Relaxed structures from a DFT study of Ti on Pt's site at the top of the slip by 1/6[11-2] on (111) in Pt (Fm-3m)

They can include metastable forms and reference structures, such as a clean host or a free molecule. Learned potentials proposed many of the starting structures, and made any amorphous part.

A guest at one site (Pt119Ti), relaxed in r2SCAN with the slip held:
120
Lattice="8.3613 -4.8274 0 0 9.6548 0 -0.1672 1.5126 22.8473" pbc="T T T"
Pt 5.573 -1.609 1.088
Pt 1.396 0.806 1.101
Pt 4.179 0.805 1.103
Pt 6.967 0.805 1.09
Pt 0.004 3.217 1.095
Pt 2.787 3.216 1.107
Pt 5.57 3.216 1.096
Pt 1.394 5.632 1.09
Pt 4.18 5.631 1.091
Pt 6.968 5.632 1.089
Pt 0.001 8.047 1.087
Pt 2.787 8.049 1.09
Pt 4.182 -0.801 3.377
Pt 6.977 -0.809 3.356
Pt 0.004 1.606 3.376
Pt 2.788 1.608 3.403
Pt 5.57 1.606 3.38
Pt 1.398 4.022 3.38
Pt 4.175 4.021 3.382
Pt 6.958 4.019 3.355
Pt 0 6.438 3.361
Pt 2.787 6.446 3.355
Pt 5.574 6.436 3.361
Pt 1.393 8.855 3.375
Pt 6.964 -2.409 5.635
Pt 5.574 0.001 5.643
Pt 6.971 2.419 5.638
Pt -0.006 4.83 5.638
Pt 2.787 4.825 5.646
Pt 5.579 4.828 5.639
Pt 1.395 7.236 5.635
Pt 4.18 7.234 5.637
Pt 0 9.656 5.638
Pt 2.788 0 5.682
Pt 1.394 2.414 5.684
Pt 4.18 2.413 5.689
Pt 5.551 -1.601 7.909
Pt 6.947 0.823 7.912
Pt -0.025 3.235 7.913
Pt 5.598 3.233 7.921
Pt 1.389 5.607 7.91
Pt 4.187 5.605 7.914
Pt 6.986 5.649 7.907
Pt 2.788 8.014 7.911
Pt 0.023 8.054 7.907
Pt 1.419 0.818 7.978
Pt 4.155 0.821 7.986
Pt 2.789 3.188 7.988
Pt 4.157 -0.773 10.21
Pt 6.961 -0.794 10.202
Pt 0.037 1.622 10.205
Ti 2.764 1.598 10.247
Pt 5.532 1.618 10.225
Pt 1.408 3.987 10.214
Pt 4.166 3.979 10.228
Pt 6.982 4.03 10.199
Pt 0.006 6.435 10.193
Pt 2.793 6.426 10.203
Pt 5.574 6.442 10.193
Pt 1.426 8.877 10.203
Pt 5.39 -1.71 12.535
Pt 8.181 -1.71 12.542
Pt 1.238 0.713 12.501
Pt 4.023 0.718 12.488
Pt 6.801 0.705 12.544
Pt 2.634 3.126 12.491
Pt 8.198 3.118 12.531
Pt 1.213 5.523 12.537
Pt 4.011 5.539 12.545
Pt 6.8 5.54 12.531
Pt 2.61 7.94 12.54
Pt 5.424 3.132 12.555
Pt 8.201 -3.313 14.833
Pt 4.01 -0.902 14.837
Pt 6.797 -0.902 14.841
Pt 2.625 1.514 14.815
Pt 5.403 1.514 14.84
Pt 8.192 1.514 14.845
Pt 1.224 3.923 14.84
Pt 4.012 3.923 14.842
Pt 6.805 3.929 14.842
Pt 2.617 6.337 14.843
Pt 5.407 6.338 14.845
Pt 1.23 8.758 14.832
Pt 6.8 -2.509 17.114
Pt 2.621 -0.096 17.101
Pt 5.404 -0.097 17.107
Pt 8.188 -0.093 17.12
Pt 1.227 2.319 17.105
Pt 4.012 2.317 17.108
Pt 6.802 2.32 17.117
Pt 2.618 4.729 17.113
Pt 5.411 4.731 17.12
Pt 8.199 4.733 17.104
Pt 1.227 7.143 17.113
Pt 4.013 7.138 17.118
Pt 5.406 -1.705 19.385
Pt 8.195 -1.705 19.388
Pt 1.229 0.709 19.379
Pt 4.011 0.709 19.381
Pt 6.797 0.709 19.387
Pt 2.619 3.121 19.389
Pt 5.406 3.122 19.389
Pt 8.196 3.124 19.384
Pt 1.227 5.534 19.391
Pt 4.013 5.532 19.392
Pt 6.804 5.536 19.386
Pt 2.62 7.948 19.383
Pt 8.195 -3.315 21.66
Pt 4.013 -0.901 21.657
Pt 6.801 -0.901 21.661
Pt 2.62 1.512 21.666
Pt 5.406 1.512 21.661
Pt 8.194 1.513 21.662
Pt 1.227 3.926 21.671
Pt 4.013 3.926 21.671
Pt 6.8 3.926 21.661
Pt 2.62 6.339 21.666
Pt 5.407 6.34 21.662
Pt 1.226 8.754 21.656

A guest at one site (Pt119Ti), relaxed in r2SCAN with the slip held:
120
Lattice="8.3613 -4.8274 0 0 9.6548 0 -0.1672 1.5126 22.8473" pbc="T T T"
Pt 5.584 -1.614 1.08
Pt 1.394 0.804 1.121
Pt 4.178 0.801 1.1
Pt 6.968 0.805 1.089
Pt 0.005 3.217 1.102
Pt 2.783 3.217 1.102
Pt 5.564 3.213 1.08
Pt 1.394 5.642 1.08
Pt 4.18 5.633 1.089
Pt 6.971 5.629 1.101
Pt -0.002 8.05 1.1
Pt 2.789 8.05 1.099
Pt 4.184 -0.806 3.367
Pt 6.962 -0.802 3.367
Pt 0 1.609 3.405
Pt 2.788 1.609 3.405
Pt 5.578 1.612 3.367
Pt 1.393 4.026 3.369
Pt 4.186 4.026 3.367
Pt 6.965 4.022 3.367
Pt 0 6.431 3.366
Pt 2.786 6.431 3.366
Pt 5.57 6.44 3.367
Pt 1.394 8.849 3.404
Pt 6.942 -2.398 5.643
Pt 5.549 0.019 5.648
Pt 4.207 2.429 5.643
Pt 6.997 2.425 5.646
Pt -0.006 4.799 5.647
Pt 2.792 4.796 5.648
Pt 5.599 4.845 5.647
Pt 1.394 7.211 5.642
Pt 4.152 7.25 5.646
Pt 2.759 0.016 5.697
Pt 1.392 2.382 5.699
Pt 0.029 9.673 5.697
Pt 5.565 -1.604 7.904
Pt 4.134 0.808 7.915
Pt 6.967 0.804 7.895
Pt 0.017 3.179 7.916
Pt 2.767 3.178 7.916
Pt 5.582 3.222 7.903
Pt 1.394 5.623 7.902
Pt 4.181 5.632 7.895
Pt 7.014 5.637 7.914
Pt 0.026 8.082 7.912
Pt 2.761 8.08 7.914
Ti 1.4 0.806 7.966
Pt 4.194 -0.813 10.213
Pt 6.984 -0.813 10.194
Pt 0.007 1.595 10.177
Pt 2.795 1.615 10.18
Pt 5.574 1.596 10.189
Pt 1.394 4.039 10.214
Pt 4.169 4.029 10.191
Pt 6.948 4.01 10.213
Pt -0.007 6.444 10.191
Pt 5.578 6.426 10.191
Pt 2.787 6.454 10.193
Pt 1.384 8.865 10.175
Pt 5.411 -1.706 12.541
Pt 8.195 -1.695 12.548
Pt 1.222 0.705 12.528
Pt 4.01 0.705 12.54
Pt 6.8 0.71 12.536
Pt 2.615 3.12 12.543
Pt 5.404 3.119 12.533
Pt 8.195 3.12 12.544
Pt 1.228 5.54 12.543
Pt 4.014 5.532 12.536
Pt 6.798 5.537 12.543
Pt 2.63 7.945 12.546
Pt 8.196 -3.315 14.84
Pt 4.016 -0.901 14.848
Pt 6.802 -0.901 14.846
Pt 2.616 1.511 14.839
Pt 5.403 1.512 14.838
Pt 8.194 1.514 14.842
Pt 4.011 3.924 14.84
Pt 6.798 3.925 14.842
Pt 2.621 6.34 14.845
Pt 5.41 6.34 14.842
Pt 1.227 8.755 14.838
Pt 1.227 3.929 14.853
Pt 6.802 -2.511 17.116
Pt 2.618 -0.096 17.111
Pt 5.407 -0.097 17.112
Pt 8.194 -0.095 17.118
Pt 1.226 2.318 17.117
Pt 4.012 2.317 17.113
Pt 6.798 2.316 17.109
Pt 2.621 4.732 17.116
Pt 5.407 4.729 17.111
Pt 8.194 4.731 17.11
Pt 1.226 7.145 17.112
Pt 4.016 7.143 17.112
Pt 5.407 -1.706 19.386
Pt 8.194 -1.706 19.394
Pt 1.226 0.708 19.389
Pt 4.013 0.708 19.385
Pt 6.8 0.708 19.384
Pt 2.62 3.122 19.393
Pt 5.407 3.121 19.384
Pt 8.194 3.122 19.382
Pt 1.227 5.535 19.389
Pt 4.014 5.536 19.384
Pt 6.801 5.535 19.386
Pt 2.619 7.95 19.383
Pt 8.195 -3.314 21.672
Pt 4.012 -0.901 21.659
Pt 6.803 -0.902 21.665
Pt 2.619 1.513 21.671
Pt 5.407 1.513 21.66
Pt 8.194 1.512 21.66
Pt 1.227 3.924 21.673
Pt 4.011 3.925 21.663
Pt 6.802 3.927 21.658
Pt 2.62 6.339 21.66
Pt 5.407 6.341 21.661
Pt 1.226 8.756 21.662

A guest at one site (Pt119Ti), relaxed in r2SCAN with the slip held:
120
Lattice="8.3613 -4.8274 0 0 9.6548 0 -0.1672 1.5126 22.8473" pbc="T T T"
Pt 5.57 -1.606 1.092
Pt 1.393 0.802 1.122
Pt 4.187 0.802 1.089
Pt 6.964 0.807 1.092
Pt 0 3.218 1.124
Pt 2.788 3.218 1.124
Pt 5.578 3.221 1.092
Pt 1.394 5.638 1.092
Pt 4.185 5.635 1.093
Pt 6.962 5.629 1.09
Pt -0.001 8.041 1.091
Pt 2.787 8.041 1.091
Pt 4.157 -0.796 3.377
Pt 6.944 -0.791 3.369
Pt 0.025 1.623 3.414
Pt 2.763 1.623 3.414
Pt 5.555 1.625 3.377
Pt 1.394 3.994 3.416
Pt 4.205 4.037 3.37
Pt 6.991 4.031 3.378
Pt -0.006 6.412 3.378
Pt 2.792 6.413 3.378
Pt 5.593 6.453 3.378
Pt 1.393 8.821 3.369
Pt 7.013 -2.414 5.641
Pt 2.765 0.038 5.64
Pt 5.574 0 5.641
Pt 4.136 2.414 5.641
Pt 6.967 2.413 5.642
Pt 0.022 4.789 5.642
Pt 2.765 4.79 5.643
Pt 5.574 4.828 5.642
Pt 1.393 7.241 5.642
Pt 4.182 7.242 5.642
Pt 0.022 9.692 5.64
Ti 1.394 2.414 5.651
Pt 5.594 -1.625 7.901
Pt 1.396 0.832 7.864
Pt 4.205 0.79 7.908
Pt 6.99 0.797 7.902
Pt 0.026 3.206 7.867
Pt 2.762 3.204 7.869
Pt 5.554 3.202 7.902
Pt 4.156 5.624 7.903
Pt 6.944 5.618 7.908
Pt 1.393 5.66 7.911
Pt -0.005 8.069 7.901
Pt 2.792 8.069 7.901
Pt 4.168 -0.808 10.21
Pt 6.946 -0.798 10.213
Pt 0.003 1.611 10.177
Pt 2.788 1.612 10.178
Pt 5.571 1.612 10.212
Pt 1.396 4.023 10.181
Pt 4.207 4.038 10.213
Pt 6.978 4.022 10.209
Pt -0.007 6.428 10.213
Pt 2.788 6.432 10.213
Pt 5.579 6.444 10.21
Pt 1.388 8.83 10.211
Pt 8.193 -1.706 12.532
Pt 1.228 0.707 12.53
Pt 4.01 0.712 12.538
Pt 2.618 3.119 12.53
Pt 1.227 5.529 12.545
Pt 6.804 5.539 12.541
Pt 5.404 -1.703 12.551
Pt 6.799 0.712 12.556
Pt 5.407 3.125 12.552
Pt 8.195 3.119 12.552
Pt 4.014 5.534 12.555
Pt 2.622 7.945 12.555
Pt 8.196 -3.315 14.839
Pt 4.017 -0.9 14.846
Pt 6.807 -0.903 14.847
Pt 2.619 1.513 14.838
Pt 5.407 1.51 14.847
Pt 1.226 3.926 14.845
Pt 4.007 3.924 14.847
Pt 6.797 3.927 14.845
Pt 5.407 6.338 14.847
Pt 1.226 8.758 14.844
Pt 8.196 1.514 14.852
Pt 2.618 6.342 14.851
Pt 6.802 -2.511 17.114
Pt 2.62 -0.096 17.11
Pt 5.408 -0.097 17.114
Pt 8.194 -0.096 17.122
Pt 1.227 2.318 17.114
Pt 4.012 2.316 17.113
Pt 6.8 2.317 17.116
Pt 2.619 4.731 17.121
Pt 5.406 4.73 17.114
Pt 8.194 4.731 17.11
Pt 1.226 7.146 17.117
Pt 4.014 7.144 17.116
Pt 5.408 -1.705 19.385
Pt 8.195 -1.705 19.394
Pt 1.226 0.712 19.385
Pt 4.011 0.708 19.383
Pt 6.801 0.706 19.389
Pt 2.619 3.122 19.394
Pt 5.406 3.122 19.385
Pt 8.194 3.121 19.385
Pt 1.226 5.534 19.396
Pt 4.012 5.534 19.389
Pt 6.802 5.535 19.384
Pt 2.62 7.949 19.385
Pt 8.193 -3.311 21.669
Pt 4.013 -0.901 21.66
Pt 6.803 -0.904 21.671
Pt 2.621 1.516 21.669
Pt 5.415 1.507 21.651
Pt 8.198 1.512 21.671
Pt 1.226 3.926 21.687
Pt 4.011 3.924 21.67
Pt 6.801 3.926 21.66
Pt 2.615 6.339 21.671
Pt 5.399 6.335 21.652
Pt 1.226 8.763 21.65

A guest at one site (Pt119Ti), relaxed in r2SCAN with the slip held:
120
Lattice="8.3613 -4.8274 0 0 9.6548 0 -0.1672 1.5126 22.8473" pbc="T T T"
Pt 5.551 -1.602 1.101
Pt 8.337 -1.595 1.094
Pt 1.418 0.819 1.138
Pt 4.157 0.819 1.138
Pt 6.949 0.82 1.101
Pt 2.787 3.191 1.14
Pt 5.598 3.233 1.094
Pt 1.388 5.608 1.102
Pt 4.186 5.608 1.102
Pt 6.986 5.648 1.101
Pt 2.787 8.016 1.093
Pt 0.023 8.053 1.101
Pt 4.16 -0.768 3.367
Pt 6.969 -0.805 3.369
Pt 0.045 1.609 3.368
Ti 2.787 1.607 3.363
Pt 5.529 1.608 3.367
Pt 1.416 3.987 3.37
Pt 4.158 3.987 3.369
Pt 6.966 4.023 3.369
Pt -0.001 6.437 3.37
Pt 2.787 6.438 3.37
Pt 5.576 6.437 3.37
Pt 1.414 8.887 3.367
Pt 6.99 -2.43 5.634
Pt 2.787 0.028 5.591
Pt 5.6 -0.014 5.64
Pt 1.42 2.398 5.593
Pt 4.154 2.399 5.592
Pt 6.946 2.397 5.633
Pt 0.025 4.819 5.634
Pt 5.549 4.82 5.635
Pt 2.787 4.857 5.642
Pt 1.388 7.267 5.634
Pt 4.187 7.267 5.633
Pt -0.026 9.64 5.64
Pt 5.581 -1.612 7.91
Pt 1.392 0.803 7.879
Pt 4.183 0.804 7.879
Pt 6.973 0.8 7.911
Pt -0.001 3.22 7.913
Pt 2.788 3.221 7.881
Pt 5.574 3.22 7.912
Pt 1.394 5.639 7.913
Pt 4.179 5.639 7.912
Pt 6.962 5.628 7.911
Pt -0.007 8.043 7.91
Pt 2.787 8.043 7.911
Pt 4.172 -0.806 10.202
Pt 6.951 -0.795 10.223
Pt 0.003 1.616 10.203
Pt 2.787 1.61 10.184
Pt 5.572 1.617 10.203
Pt 1.388 4.017 10.206
Pt 4.187 4.018 10.206
Pt 6.984 4.032 10.222
Pt 0.001 6.435 10.211
Pt 2.787 6.418 10.225
Pt 5.574 6.436 10.211
Pt 1.4 8.848 10.202
Pt 5.407 -1.704 12.546
Pt 1.227 0.708 12.538
Pt 4.014 0.709 12.537
Pt 6.801 0.709 12.549
Pt 2.621 3.12 12.543
Pt 5.406 3.122 12.549
Pt 8.194 3.122 12.548
Pt 6.799 5.537 12.55
Pt 2.62 7.949 12.548
Pt 8.196 -1.707 12.55
Pt 1.226 5.534 12.552
Pt 4.013 5.534 12.553
Pt 8.196 -3.316 14.847
Pt 4.014 -0.9 14.843
Pt 6.803 -0.902 14.846
Pt 2.62 1.512 14.847
Pt 5.405 1.511 14.846
Pt 8.194 1.513 14.846
Pt 6.798 3.926 14.847
Pt 5.407 6.34 14.846
Pt 1.226 8.755 14.843
Pt 1.228 3.926 14.852
Pt 4.012 3.926 14.852
Pt 2.619 6.341 14.85
Pt 6.801 -2.51 17.113
Pt 2.62 -0.092 17.113
Pt 5.405 -0.097 17.112
Pt 8.196 -0.098 17.117
Pt 1.227 2.318 17.122
Pt 4.013 2.318 17.122
Pt 6.8 2.317 17.113
Pt 2.62 4.729 17.123
Pt 5.405 4.73 17.117
Pt 8.196 4.73 17.112
Pt 1.226 7.144 17.113
Pt 4.014 7.144 17.113
Pt 5.406 -1.706 19.385
Pt 8.196 -1.708 19.395
Pt 1.225 0.713 19.393
Pt 4.015 0.712 19.393
Pt 6.808 0.703 19.375
Pt 2.62 3.122 19.411
Pt 5.405 3.119 19.395
Pt 8.194 3.121 19.385
Pt 1.23 5.534 19.395
Pt 4.01 5.534 19.395
Pt 6.793 5.53 19.376
Pt 2.62 7.959 19.375
Pt 8.189 -3.317 21.661
Pt 4.014 -0.906 21.662
Pt 6.797 -0.898 21.662
Pt 2.62 1.51 21.692
Pt 5.412 1.51 21.661
Pt 8.19 1.516 21.662
Pt 1.226 3.926 21.693
Pt 4.014 3.926 21.693
Pt 6.804 3.93 21.662
Pt 2.62 6.345 21.662
Pt 5.411 6.343 21.662
Pt 1.226 8.748 21.662

A guest at one site (Pt119Ti), relaxed in r2SCAN with the slip held:
120
Lattice="8.3613 -4.8274 0 0 9.6548 0 -0.1672 1.5126 22.8473" pbc="T T T"
Pt 5.575 -1.61 1.093
Ti 1.394 0.808 1.091
Pt 4.137 0.804 1.092
Pt 6.967 0.804 1.093
Pt 0.022 3.181 1.095
Pt 2.765 3.182 1.094
Pt 5.574 3.218 1.093
Pt 1.394 5.632 1.094
Pt 4.181 5.632 1.094
Pt 7.012 5.631 1.093
Pt 0.021 8.082 1.091
Pt 2.765 8.082 1.092
Pt 0.025 1.594 3.322
Pt 2.762 1.594 3.321
Pt 1.393 8.878 3.32
Pt 4.205 -0.819 3.368
Pt 6.992 -0.812 3.361
Pt 5.554 1.593 3.36
Pt 4.157 4.016 3.36
Pt 6.943 4.008 3.368
Pt 1.394 4.052 3.369
Pt 5.594 6.421 3.36
Pt -0.006 6.461 3.36
Pt 2.793 6.462 3.36
Pt 6.965 -2.411 5.643
Pt 2.787 -0.001 5.611
Pt 5.578 -0.003 5.641
Pt 1.393 2.415 5.612
Pt 4.183 2.416 5.643
Pt 6.961 2.411 5.642
Pt 0 4.833 5.643
Pt 2.787 4.833 5.643
Pt 5.57 4.825 5.642
Pt 1.394 7.236 5.642
Pt 4.187 7.239 5.642
Pt -0.001 9.654 5.611
Pt 5.565 -1.604 7.922
Pt 1.394 0.805 7.888
Pt 4.177 0.808 7.902
Pt 6.967 0.804 7.912
Pt -0.001 3.214 7.905
Pt 2.788 3.214 7.905
Pt 5.583 3.224 7.921
Pt 1.393 5.622 7.922
Pt 4.181 5.632 7.913
Pt 6.972 5.635 7.903
Pt 0.005 8.046 7.902
Pt 2.783 8.046 7.902
Pt 4.178 -0.802 10.208
Pt 6.967 -0.806 10.214
Pt 0 1.609 10.207
Pt 2.788 1.611 10.205
Pt 5.576 1.609 10.21
Pt 1.395 4.02 10.213
Pt 4.182 4.023 10.213
Pt 6.97 4.022 10.208
Pt 0.001 6.435 10.211
Pt 2.786 6.436 10.21
Pt 5.573 6.436 10.211
Pt 1.393 8.853 10.203
Pt 5.408 -1.706 12.547
Pt 1.226 0.706 12.549
Pt 4.014 0.707 12.543
Pt 6.802 0.709 12.548
Pt 5.406 3.122 12.547
Pt 8.194 3.123 12.543
Pt 4.013 5.536 12.548
Pt 6.8 5.535 12.546
Pt 2.62 7.95 12.542
Pt 8.195 -1.707 12.553
Pt 2.619 3.12 12.551
Pt 1.227 5.536 12.551
Pt 4.013 -0.901 14.843
Pt 6.804 -0.903 14.848
Pt 5.405 1.513 14.844
Pt 8.193 1.513 14.845
Pt 4.009 3.924 14.847
Pt 6.801 3.926 14.844
Pt 2.621 6.341 14.845
Pt 5.409 6.34 14.845
Pt 1.227 8.757 14.846
Pt 8.196 -3.315 14.854
Pt 2.618 1.512 14.853
Pt 1.226 3.925 14.856
Pt 6.803 -2.513 17.123
Pt 2.621 -0.092 17.122
Pt 5.415 -0.103 17.103
Pt 8.198 -0.097 17.123
Pt 1.226 2.318 17.139
Pt 4.011 2.314 17.122
Pt 6.801 2.317 17.112
Pt 2.616 4.73 17.122
Pt 5.399 4.725 17.103
Pt 8.193 4.735 17.122
Pt 4.013 7.144 17.112
Pt 1.226 7.155 17.103
Pt 5.403 -1.703 19.387
Pt 8.193 -1.705 19.418
Pt 1.226 0.707 19.417
Pt 4.018 0.706 19.385
Pt 6.795 0.71 19.386
Pt 2.621 3.122 19.418
Pt 5.411 3.124 19.387
Pt 8.194 3.116 19.386
Pt 1.226 5.541 19.386
Pt 4.019 5.538 19.386
Pt 6.796 5.533 19.386
Pt 2.62 7.944 19.386
Pt 3.991 -0.893 21.672
Pt 6.778 -0.886 21.664
Pt -0.143 1.526 21.71
Pt 2.596 1.526 21.71
Pt 5.388 1.529 21.672
Pt 8.189 1.488 21.672
Pt 1.226 3.898 21.711
Pt 4.036 3.941 21.664
Pt 6.823 3.934 21.672
Pt 2.625 6.316 21.672
Pt 5.426 6.357 21.672
Pt 1.226 8.725 21.664
